Relaxed structures: Mo0.75W0.25Se2 on MoSeS

In the stack, the two sheets are strained by up to about 3% to share a cell.

The stack (Mo22S13Se37W3), relaxed in r2SCAN+rVV10:
75
Lattice="11.5706 0 0 -5.7853 10.0204 0 0 0 24" pbc="T T F"
Se 6.675 0.257 6.99
Se 3.56 1.028 6.99
Se 0.445 1.799 6.989
Se 8.901 2.569 6.99
Se 5.785 3.34 6.988
Se 2.67 4.111 6.989
Se -0.445 4.882 6.988
Se 8.01 5.653 6.99
Se 4.895 6.423 6.99
Se 1.78 7.194 6.988
Se -1.335 7.965 6.988
Se -4.45 8.736 6.989
Se 4.005 9.506 6.989
Mo 0 0 8.695
Mo 8.455 0.77 8.694
Mo 5.34 1.542 8.694
Mo 2.226 2.313 8.694
Mo -0.89 3.082 8.693
Mo 7.566 3.853 8.694
Mo 4.451 4.626 8.694
Mo 1.335 5.396 8.692
Mo -1.781 6.166 8.693
Mo 6.676 6.937 8.695
Mo 3.56 7.709 8.694
Mo 0.443 8.479 8.693
Mo -2.671 9.25 8.694
S 6.673 0.257 10.229
S 3.561 1.029 10.229
S 0.448 1.799 10.226
S 8.902 2.567 10.228
S 5.786 3.341 10.231
S 2.673 4.114 10.222
S -0.444 4.879 10.219
S 8.01 5.649 10.227
S 4.894 6.425 10.228
S 1.777 7.196 10.221
S -1.338 7.963 10.224
S -4.45 8.735 10.229
S 4.003 9.508 10.229
Se 2.24 0.172 13.685
Se 8.026 0.169 13.686
Se -0.658 1.84 13.685
Se 5.13 1.84 13.685
Se 2.238 3.505 13.691
Se 8.023 3.513 13.686
Se -0.658 5.183 13.694
Se 5.132 5.177 13.684
Se 2.242 6.85 13.692
Se -3.545 6.851 13.687
Se -0.65 8.523 13.687
Se 5.13 8.519 13.686
Mo 0.307 0.175 15.337
Mo 6.093 0.165 15.339
W 3.202 1.839 15.338
Mo 8.994 1.841 15.338
Mo 0.306 3.504 15.339
Mo 6.092 3.515 15.338
W -2.585 5.181 15.338
Mo 3.209 5.179 15.339
Mo 6.092 6.845 15.337
Mo 0.308 6.856 15.339
Mo -2.576 8.521 15.338
W 3.203 8.52 15.337
Se 2.24 0.172 16.987
Se 8.025 0.168 16.988
Se -0.654 1.84 16.99
Se 5.129 1.84 16.987
Se 2.239 3.508 16.988
Se 8.025 3.512 16.988
Se -0.656 5.18 16.988
Se 5.131 5.18 16.99
Se -3.546 6.849 16.988
Se 2.24 6.852 16.988
Se -0.654 8.52 16.99
Se 5.129 8.52 16.987
